Relaxed structures: amorphous Ho0.7Si0.3O1.41N0.16 on 4H-SiC

The learned potential PET-MAD made the insulator by melting and quenching. DFT then relaxed each cell, the stacks only partly.

A periodic stack with two interfaces, and hydrogen caps where the channel is cut (C120H24Ho28N8O66Si132), relaxed in r2SCAN:
378
Lattice="9.2284 5.328 0 -9.2284 5.328 0 0 0 45.8469" pbc="T T T"
Si 1.563 2.63 0.017
Si -9.171 5.343 0.001
Si -4.584 7.954 0.023
Si -1.54 7.981 -0.002
Si -6.189 5.327 0.098
Si 3.05 5.332 0.142
Si 1.487 7.977 0.164
C -1.546 4.386 0.507
C 0.015 1.768 0.614
C -4.63 4.426 0.587
C 1.513 4.411 0.576
C 4.606 4.415 0.617
C 7.705 4.456 0.576
C -0.034 7.049 0.617
C -3.067 7.059 0.603
C 6.097 7.07 0.553
C -6.133 7.104 0.658
C 3.05 7.099 0.71
C 1.524 9.75 0.694
Si -1.536 4.431 2.446
Si -0.001 1.778 2.502
Si 3.083 1.78 2.536
Si -4.61 4.435 2.498
Si 1.521 4.433 2.5
Si 4.617 4.436 2.524
Si 7.697 4.45 2.498
Si -3.072 7.087 2.502
Si -0.013 7.082 2.507
Si 6.141 7.099 2.475
Si 3.078 7.106 2.559
Si 1.532 9.766 2.556
C -1.538 0.888 3.142
C 1.538 0.888 3.142
C -6.152 3.552 3.142
C -3.076 3.552 3.142
C 0 3.552 3.142
C 3.076 3.552 3.142
C 6.152 3.552 3.142
C -4.614 6.216 3.142
C -1.538 6.216 3.142
C 1.538 6.216 3.142
C 4.614 6.216 3.142
C 0 8.88 3.142
Si -1.538 0.888 5.036
Si 1.538 0.888 5.036
Si -6.152 3.552 5.036
Si -3.076 3.552 5.036
Si 0 3.552 5.036
Si 3.076 3.552 5.036
Si 6.152 3.552 5.036
Si -4.614 6.216 5.036
Si -1.538 6.216 5.036
Si 1.538 6.216 5.036
Si 4.614 6.216 5.036
Si 0 8.88 5.036
C -3.076 1.776 5.666
C 0 1.776 5.666
C 3.076 1.776 5.666
C -7.69 4.44 5.666
C -4.614 4.44 5.666
C -1.538 4.44 5.666
C 1.538 4.44 5.666
C 4.614 4.44 5.666
C 7.69 4.44 5.666
C -3.076 7.104 5.666
C 0 7.104 5.666
C 3.076 7.104 5.666
Si -3.076 1.776 7.554
Si 0 1.776 7.554
Si 3.076 1.776 7.554
Si -7.69 4.44 7.554
Si -4.614 4.44 7.554
Si -1.538 4.44 7.554
Si 1.538 4.44 7.554
Si 4.614 4.44 7.554
Si 7.69 4.44 7.554
Si -3.076 7.104 7.554
Si 0 7.104 7.554
Si 3.076 7.104 7.554
C 0 0 8.178
C -4.614 2.664 8.178
C -1.538 2.664 8.178
C 1.538 2.664 8.178
C 4.614 2.664 8.178
C -6.152 5.328 8.178
C -3.076 5.328 8.178
C 0 5.328 8.178
C 3.076 5.328 8.178
C 6.152 5.328 8.178
C -1.538 7.992 8.178
C 1.538 7.992 8.178
Si 0 0 10.071
Si -4.614 2.664 10.071
Si -1.538 2.664 10.071
Si 1.538 2.664 10.071
Si 4.614 2.664 10.071
Si -6.152 5.328 10.071
Si -3.076 5.328 10.071
Si 0 5.328 10.071
Si 3.076 5.328 10.071
Si 6.152 5.328 10.071
Si -1.538 7.992 10.071
Si 1.538 7.992 10.071
C -3.076 1.776 10.702
C 0 1.776 10.702
C 3.076 1.776 10.702
C -7.69 4.44 10.702
C -4.614 4.44 10.702
C -1.538 4.44 10.702
C 1.538 4.44 10.702
C 4.614 4.44 10.702
C 7.69 4.44 10.702
C -3.076 7.104 10.702
C 0 7.104 10.702
C 3.076 7.104 10.702
H -3.076 1.776 11.772
H 0 1.776 11.772
H 3.076 1.776 11.772
H -7.69 4.44 11.772
H -4.614 4.44 11.772
H -1.538 4.44 11.772
H 1.538 4.44 11.772
H 4.614 4.44 11.772
H 7.69 4.44 11.772
H -3.076 7.104 11.772
H 0 7.104 11.772
H 3.076 7.104 11.772
H -3.076 1.776 15.632
H 0 1.776 15.632
H 3.076 1.776 15.632
H -7.69 4.44 15.632
H -4.614 4.44 15.632
H -1.538 4.44 15.632
H 1.538 4.44 15.632
H 4.614 4.44 15.632
H 7.69 4.44 15.632
H -3.076 7.104 15.632
H 0 7.104 15.632
H 3.076 7.104 15.632
C -3.076 1.776 16.702
C 0 1.776 16.702
C 3.076 1.776 16.702
C -7.69 4.44 16.702
C -4.614 4.44 16.702
C -1.538 4.44 16.702
C 1.538 4.44 16.702
C 4.614 4.44 16.702
C 7.69 4.44 16.702
C -3.076 7.104 16.702
C 0 7.104 16.702
C 3.076 7.104 16.702
Si 0 0 17.333
Si -4.614 2.664 17.333
Si -1.538 2.664 17.333
Si 1.538 2.664 17.333
Si 4.614 2.664 17.333
Si -6.152 5.328 17.333
Si -3.076 5.328 17.333
Si 0 5.328 17.333
Si 3.076 5.328 17.333
Si 6.152 5.328 17.333
Si -1.538 7.992 17.333
Si 1.538 7.992 17.333
C 0 0 19.227
C -4.614 2.664 19.227
C -1.538 2.664 19.227
C 1.538 2.664 19.227
C 4.614 2.664 19.227
C -6.152 5.328 19.227
C -3.076 5.328 19.227
C 0 5.328 19.227
C 3.076 5.328 19.227
C 6.152 5.328 19.227
C -1.538 7.992 19.227
C 1.538 7.992 19.227
Si -3.076 1.776 19.85
Si 0 1.776 19.85
Si 3.076 1.776 19.85
Si -7.69 4.44 19.85
Si -4.614 4.44 19.85
Si -1.538 4.44 19.85
Si 1.538 4.44 19.85
Si 4.614 4.44 19.85
Si 7.69 4.44 19.85
Si -3.076 7.104 19.85
Si 0 7.104 19.85
Si 3.076 7.104 19.85
C -3.076 1.776 21.738
C 0 1.776 21.738
C 3.076 1.776 21.738
C -7.69 4.44 21.738
C -4.614 4.44 21.738
C -1.538 4.44 21.738
C 1.538 4.44 21.738
C 4.614 4.44 21.738
C 7.69 4.44 21.738
C -3.076 7.104 21.738
C 0 7.104 21.738
C 3.076 7.104 21.738
Si -1.538 0.888 22.369
Si 1.538 0.888 22.369
Si -6.152 3.552 22.369
Si -3.076 3.552 22.369
Si 0 3.552 22.369
Si 3.076 3.552 22.369
Si 6.152 3.552 22.369
Si -4.614 6.216 22.369
Si -1.538 6.216 22.369
Si 1.538 6.216 22.369
Si 4.614 6.216 22.369
Si 0 8.88 22.369
C -1.538 0.888 24.262
C 1.538 0.888 24.262
C -6.152 3.552 24.262
C -3.076 3.552 24.262
C 0 3.552 24.262
C 3.076 3.552 24.262
C 6.152 3.552 24.262
C -4.614 6.216 24.262
C -1.538 6.216 24.262
C 1.538 6.216 24.262
C 4.614 6.216 24.262
C 0 8.88 24.262
Si -3.076 1.787 24.883
Si 0.003 1.771 24.899
Si 3.071 1.785 24.904
Si -7.688 4.441 24.914
Si -4.612 4.429 24.892
Si -1.53 4.442 24.869
Si 1.538 4.447 24.896
Si 4.614 4.437 24.896
Si -3.072 7.106 24.913
Si -0.002 7.121 24.912
Si 3.073 7.106 24.902
Si -1.527 9.768 24.888
C -1.501 4.456 26.725
C -3.068 1.812 26.777
C 0.009 1.778 26.794
C 3.059 1.818 26.806
C -4.598 4.42 26.771
C -7.66 4.46 26.83
C 1.537 4.482 26.786
C 4.627 4.451 26.808
C 7.717 4.465 26.759
C -3.068 7.107 26.819
C 3.073 7.111 26.802
C -0.001 7.173 26.819
Si 6.183 5.357 27.296
Si -1.507 2.703 27.363
Si 1.488 2.72 27.431
Si -3.039 5.292 27.372
Si 3.082 5.345 27.422
Si -6.096 5.355 27.377
Si -0.011 5.397 27.373
Si -4.607 7.99 27.434
Si -9.195 5.342 27.49
Si -1.563 8.05 27.501
Si 1.564 8.015 27.467
Si 4.605 7.974 27.45
O -1.468 2.772 29.011
O -2.969 5.135 28.963
O -5.945 5.388 29.002
O 6.372 5.406 28.964
O -0.091 5.54 29.003
O 1.322 2.904 29.075
O 3.112 5.307 29.081
O 4.581 7.737 29.102
O -4.682 7.942 29.093
O 1.647 8.015 29.155
N -1.627 8.292 29.232
N -0.025 10.587 29.243
Si 7.691 4.6 29.684
Ho -2.914 1.906 30.32
Ho 2.985 3.466 30.278
Ho -4.113 6.084 30.379
Ho -0.346 3.982 30.463
Ho -7.311 4.809 30.459
Ho -0.081 7.218 30.472
Ho 3.133 6.848 30.696
O 7.263 5.146 31.206
O -4.794 4.311 31.401
O 1.136 5.55 31.37
O -1.88 5.937 31.376
O -6.22 6.696 31.353
O 1.721 8.296 31.756
O -1.855 3.05 31.912
O 1.074 2.894 32
O 3.599 4.737 31.959
O 4.987 6.947 32.128
O -3.606 7.724 32.301
Si 2.1 1.723 32.635
Ho 5.641 4.728 32.599
Si -2.176 6.954 32.597
O -0.918 7.972 32.677
O -8.135 5.808 33.004
Ho -3.808 3.61 33.053
Ho 1.735 4.831 33.297
Ho -0.599 2.183 33.474
Ho 0.944 8.612 33.68
O 2.828 2.589 33.805
O -2.522 6.125 33.981
O 0.011 4.021 34.205
O -5.253 5.22 34.314
O 6.051 3.992 34.573
O 0.912 6.603 34.616
Ho -4.43 7.343 34.566
O -2.446 2.595 34.74
Ho -0.938 5.565 35.383
O 2.351 8.788 35.486
Si -6.031 4.831 35.694
O -0.259 1.685 35.763
Si -1.735 2.404 36.198
O -7.102 5.973 36.209
Ho -2.244 9.274 36.529
O -4.289 8.003 36.638
O -0.083 9.883 36.602
O -4.765 4.745 36.732
Si 0.604 0.725 36.892
O -1.403 3.853 36.925
N -1.197 7.224 36.943
Ho 0.884 7.814 37.063
O 6.845 6.607 37.171
Si -4.224 7.857 38.237
O 1.041 5.785 38.274
Si -4.57 4.942 38.355
N 0.483 1.366 38.463
O -3.62 6.352 38.605
O 6.177 3.622 38.719
Ho -1.311 5.587 38.798
Ho 1.412 3.621 38.926
O -5.978 5.393 38.921
O 3.729 3.115 39.032
N -3.687 3.705 39.053
O 0.922 8.649 39.12
Ho -1.698 2.053 39.154
O -0.572 3.807 39.818
O 4.289 6.78 40.048
Ho -1.145 8.858 40.037
Ho 1.954 6.883 40.119
Ho -7.574 5.264 40.251
Si -4.478 3.026 40.384
Ho 4.834 4.699 40.374
O 7.093 5.708 40.493
O 2.201 4.695 40.589
O -0.692 6.796 40.633
O -5.927 3.593 40.958
O -3.441 3.322 41.638
O 0.059 9.425 41.7
O -2.803 8.858 41.933
O 0.469 1.611 42.111
O -6.535 6.028 42.084
O 2.092 6.72 42.3
O 4.132 4.329 42.391
Ho 7.899 5.733 42.642
Ho 1.922 4.342 42.708
Ho -5.004 4.588 42.85
Ho -0.183 7.392 42.808
Ho -1.667 3.968 42.881
Si 5.432 3.772 43.204
Si 1.578 1.037 43.285
Si 2.82 7.109 43.704
N 0.017 5.242 43.864
N -1.603 2.27 44.043
O 6.087 5.022 44.121
O -3.173 5.132 44.08
N 4.156 8.009 44.075
O 1.738 2.508 44.171
O -8.874 5.454 44.185
O -4.434 7.991 44.212
O -1.543 8.067 44.233
O -6.394 5.471 44.328
O 2.947 5.568 44.337
O 1.494 7.899 44.34
Si -0.023 5.276 45.613
Si -1.563 2.558 45.695
Si -3.085 5.275 45.749
Si 6.134 5.292 45.811
Si 4.541 7.98 45.771

A periodic stack with two interfaces, and hydrogen caps where the channel is cut (C120H24Ho28N8O66Si132), relaxed in r2SCAN:
378
Lattice="9.2284 5.328 0 -9.2284 5.328 0 0 0 45.6723" pbc="T T T"
Si -6.146 5.339 0.022
Si -3.099 5.301 -0.001
Si 1.533 2.642 0.075
Si 0.013 5.259 0.103
Si -1.56 2.651 0.158
C -3.075 7.092 0.536
C 3.047 7.084 0.53
C 1.506 9.746 0.49
C -1.564 4.438 0.646
C 4.605 4.447 0.576
C 7.674 4.43 0.608
C -6.142 7.104 0.607
C -0.016 7.066 0.61
C 6.109 7.11 0.646
C -0.007 1.764 0.681
C -4.625 4.438 0.67
C 1.551 4.42 0.692
Si 0.002 1.768 2.544
Si 3.084 1.78 2.501
Si -4.612 4.44 2.532
Si -1.546 4.444 2.541
Si 1.55 4.438 2.54
Si 4.612 4.442 2.474
Si 7.684 4.437 2.495
Si -3.078 7.104 2.476
Si 0 7.099 2.509
Si 3.07 7.096 2.474
Si 6.136 7.101 2.523
Si 1.528 9.76 2.47
C -1.538 0.888 3.142
C 1.538 0.888 3.142
C -6.152 3.552 3.142
C -3.076 3.552 3.142
C 0 3.552 3.142
C 3.076 3.552 3.142
C 6.152 3.552 3.142
C -4.614 6.216 3.142
C -1.538 6.216 3.142
C 1.538 6.216 3.142
C 4.614 6.216 3.142
C 0 8.88 3.142
Si -1.538 0.888 5.036
Si 1.538 0.888 5.036
Si -6.152 3.552 5.036
Si -3.076 3.552 5.036
Si 0 3.552 5.036
Si 3.076 3.552 5.036
Si 6.152 3.552 5.036
Si -4.614 6.216 5.036
Si -1.538 6.216 5.036
Si 1.538 6.216 5.036
Si 4.614 6.216 5.036
Si 0 8.88 5.036
C -3.076 1.776 5.666
C 0 1.776 5.666
C 3.076 1.776 5.666
C -7.69 4.44 5.666
C -4.614 4.44 5.666
C -1.538 4.44 5.666
C 1.538 4.44 5.666
C 4.614 4.44 5.666
C 7.69 4.44 5.666
C -3.076 7.104 5.666
C 0 7.104 5.666
C 3.076 7.104 5.666
Si -3.076 1.776 7.554
Si 0 1.776 7.554
Si 3.076 1.776 7.554
Si -7.69 4.44 7.554
Si -4.614 4.44 7.554
Si -1.538 4.44 7.554
Si 1.538 4.44 7.554
Si 4.614 4.44 7.554
Si 7.69 4.44 7.554
Si -3.076 7.104 7.554
Si 0 7.104 7.554
Si 3.076 7.104 7.554
C 0 0 8.178
C -4.614 2.664 8.178
C -1.538 2.664 8.178
C 1.538 2.664 8.178
C 4.614 2.664 8.178
C -6.152 5.328 8.178
C -3.076 5.328 8.178
C 0 5.328 8.178
C 3.076 5.328 8.178
C 6.152 5.328 8.178
C -1.538 7.992 8.178
C 1.538 7.992 8.178
Si 0 0 10.071
Si -4.614 2.664 10.071
Si -1.538 2.664 10.071
Si 1.538 2.664 10.071
Si 4.614 2.664 10.071
Si -6.152 5.328 10.071
Si -3.076 5.328 10.071
Si 0 5.328 10.071
Si 3.076 5.328 10.071
Si 6.152 5.328 10.071
Si -1.538 7.992 10.071
Si 1.538 7.992 10.071
C -3.076 1.776 10.702
C 0 1.776 10.702
C 3.076 1.776 10.702
C -7.69 4.44 10.702
C -4.614 4.44 10.702
C -1.538 4.44 10.702
C 1.538 4.44 10.702
C 4.614 4.44 10.702
C 7.69 4.44 10.702
C -3.076 7.104 10.702
C 0 7.104 10.702
C 3.076 7.104 10.702
H -3.076 1.776 11.772
H 0 1.776 11.772
H 3.076 1.776 11.772
H -7.69 4.44 11.772
H -4.614 4.44 11.772
H -1.538 4.44 11.772
H 1.538 4.44 11.772
H 4.614 4.44 11.772
H 7.69 4.44 11.772
H -3.076 7.104 11.772
H 0 7.104 11.772
H 3.076 7.104 11.772
H -3.076 1.776 15.632
H 0 1.776 15.632
H 3.076 1.776 15.632
H -7.69 4.44 15.632
H -4.614 4.44 15.632
H -1.538 4.44 15.632
H 1.538 4.44 15.632
H 4.614 4.44 15.632
H 7.69 4.44 15.632
H -3.076 7.104 15.632
H 0 7.104 15.632
H 3.076 7.104 15.632
C -3.076 1.776 16.702
C 0 1.776 16.702
C 3.076 1.776 16.702
C -7.69 4.44 16.702
C -4.614 4.44 16.702
C -1.538 4.44 16.702
C 1.538 4.44 16.702
C 4.614 4.44 16.702
C 7.69 4.44 16.702
C -3.076 7.104 16.702
C 0 7.104 16.702
C 3.076 7.104 16.702
Si 0 0 17.333
Si -4.614 2.664 17.333
Si -1.538 2.664 17.333
Si 1.538 2.664 17.333
Si 4.614 2.664 17.333
Si -6.152 5.328 17.333
Si -3.076 5.328 17.333
Si 0 5.328 17.333
Si 3.076 5.328 17.333
Si 6.152 5.328 17.333
Si -1.538 7.992 17.333
Si 1.538 7.992 17.333
C 0 0 19.227
C -4.614 2.664 19.227
C -1.538 2.664 19.227
C 1.538 2.664 19.227
C 4.614 2.664 19.227
C -6.152 5.328 19.227
C -3.076 5.328 19.227
C 0 5.328 19.227
C 3.076 5.328 19.227
C 6.152 5.328 19.227
C -1.538 7.992 19.227
C 1.538 7.992 19.227
Si -3.076 1.776 19.85
Si 0 1.776 19.85
Si 3.076 1.776 19.85
Si -7.69 4.44 19.85
Si -4.614 4.44 19.85
Si -1.538 4.44 19.85
Si 1.538 4.44 19.85
Si 4.614 4.44 19.85
Si 7.69 4.44 19.85
Si -3.076 7.104 19.85
Si 0 7.104 19.85
Si 3.076 7.104 19.85
C -3.076 1.776 21.738
C 0 1.776 21.738
C 3.076 1.776 21.738
C -7.69 4.44 21.738
C -4.614 4.44 21.738
C -1.538 4.44 21.738
C 1.538 4.44 21.738
C 4.614 4.44 21.738
C 7.69 4.44 21.738
C -3.076 7.104 21.738
C 0 7.104 21.738
C 3.076 7.104 21.738
Si -1.538 0.888 22.369
Si 1.538 0.888 22.369
Si -6.152 3.552 22.369
Si -3.076 3.552 22.369
Si 0 3.552 22.369
Si 3.076 3.552 22.369
Si 6.152 3.552 22.369
Si -4.614 6.216 22.369
Si -1.538 6.216 22.369
Si 1.538 6.216 22.369
Si 4.614 6.216 22.369
Si 0 8.88 22.369
C -1.538 0.888 24.262
C 1.538 0.888 24.262
C -6.152 3.552 24.262
C -3.076 3.552 24.262
C 0 3.552 24.262
C 3.076 3.552 24.262
C 6.152 3.552 24.262
C -4.614 6.216 24.262
C -1.538 6.216 24.262
C 1.538 6.216 24.262
C 4.614 6.216 24.262
C 0 8.88 24.262
Si -3.077 1.778 24.909
Si -0.001 1.773 24.901
Si -4.614 4.429 24.876
Si -1.537 4.45 24.885
Si 1.544 4.444 24.891
Si 4.623 4.433 24.902
Si 7.692 4.445 24.896
Si -6.147 7.103 24.89
Si -3.08 7.107 24.858
Si 0.008 7.106 24.905
Si 3.07 7.107 24.93
Si 1.544 9.762 24.919
C -4.603 4.417 26.745
C -3.087 7.11 26.709
C -3.068 1.788 26.809
C 0.01 1.782 26.807
C 1.569 4.447 26.776
C 4.651 4.422 26.814
C -1.53 4.482 26.774
C 7.706 4.451 26.782
C -6.134 7.101 26.796
C 0.011 7.119 26.798
C -7.663 4.439 26.866
C 3.068 7.108 26.857
Si -3.101 5.356 27.313
Si -1.53 2.719 27.39
Si 1.555 2.681 27.373
Si -6.09 5.317 27.38
Si 0.034 5.341 27.411
Si 3.125 5.312 27.425
Si 6.179 5.34 27.431
Si -4.579 7.969 27.415
Si -1.565 7.986 27.36
Si 0.008 10.65 27.442
Si -4.607 2.664 27.488
Si 1.516 7.989 27.538
O -1.74 7.944 28.949
O 1.598 2.726 29.011
O -1.51 2.88 29.011
O 0.1 5.337 29.042
O -3.292 5.477 28.96
O -4.63 2.708 29.111
O 3.253 5.243 29.055
O -5.86 5.354 29.063
O 6.203 5.384 29.087
O -4.556 7.789 29.112
O 0.001 10.609 29.098
O 1.395 7.998 29.234
Si -4.673 6.298 29.924
Ho -1.509 1.117 30.328
Ho -1.675 4.77 30.338
Ho 1.893 6.102 30.461
Si 1.886 2.645 30.577
Ho 4.871 4.76 30.731
Ho -7.564 5.094 30.672
Ho -0.663 8.098 30.659
O -6.131 6.899 30.881
Ho -4.58 3.183 31.15
O 0.605 1.921 31.305
N -3.893 5.673 31.331
O 2.333 3.993 31.365
O -2.354 3.048 31.462
O -0.071 6.136 31.483
O 3.73 6.485 31.723
O -0.015 9.753 31.904
O -6.494 3.835 31.991
N 6.476 5.565 32.004
O -2.349 7.732 31.993
Si -3.36 6.595 32.705
Ho -1.47 2.044 33.234
Ho -1.821 9.397 33.44
Ho 1.96 3.054 33.563
O -2.426 5.621 33.669
Ho -0.152 5.926 33.673
O -4.303 7.593 33.658
O -0.119 3.653 33.884
Ho 1.502 9.54 33.917
O -7.443 6.349 34.131
Ho 3.926 6.646 34.079
O -0.13 8.042 34.196
O 2.03 5.486 34.293
O 8.322 5.749 34.511
O -3.028 2.268 34.703
O 3.092 8.335 34.915
O -2.382 9.171 35.625
O 2.537 3.148 35.654
Ho -2.084 4.177 35.652
Ho 4.808 3.028 35.785
O -0.531 5.769 35.933
O 4.552 5.498 35.972
Ho 6.99 6.09 36.16
Ho 1.364 1.258 36.297
O 0.959 9.698 36.306
Ho 1.49 4.944 36.403
Ho -0.577 8.034 36.413
O -3.833 4.568 36.739
N -0.822 2.528 36.769
Ho 3.068 8.881 37.034
O -6.001 5.779 37.079
O 1.482 7.129 37.352
Si -4.451 5.795 37.639
Si 4.382 5.772 37.625
N -3.731 7.289 37.561
O 3.09 4.884 38.038
O 4.407 7.327 37.993
O 5.788 5.198 38.252
O 1.387 2.461 38.378
Si -0.261 2.64 38.369
Si 1.069 7.553 38.892
N -0.598 8.014 38.895
O -0.298 4.164 39.044
O -4.597 5.013 39.111
O -0.893 1.36 39.231
O 2.019 8.782 39.408
Ho -3.57 8.485 39.486
Ho 2.019 4.087 39.853
Ho -1.053 6.014 40.011
O 1.324 6.322 39.955
Ho 6.213 6.708 40.158
Ho -0.37 9.915 40.17
Si -3.884 5.09 40.573
O -3.182 6.583 40.582
O 3.932 3.594 40.659
O -2.491 4.167 40.684
O 6.799 4.635 40.72
O 4.346 6.536 41.222
Ho 2.815 7.966 41.404
N -4.932 4.434 41.73
O 0.388 8.716 41.808
O -1.565 1.675 41.925
O 0.96 4.021 41.916
O -0.644 6.339 42.124
Ho -1.273 3.999 42.52
Ho 4.704 4.51 42.566
Si -0.131 7.666 42.94
Si -1.638 1.034 43.411
Si 1.511 4.242 43.436
Si -4.691 4.494 43.375
N 2.87 5.128 43.837
O 4.706 2.81 43.941
N 6.234 5.531 43.911
O 1.275 7.691 43.896
O -0.281 0.278 43.996
O -4.767 2.953 44.01
O -3.191 5.037 43.966
O -1.321 8.035 43.991
O 1.481 2.746 44.11
O 0.107 4.942 44.138
O -5.91 5.318 44.07
O -1.564 2.567 44.175
Si 4.622 2.688 45.531
Si 3.055 5.284 45.56
Si 6.133 5.337 45.606
Si 9.173 5.354 45.629
Si 1.488 7.921 45.56
Si -1.527 7.994 45.63
Si 4.577 8.009 45.662
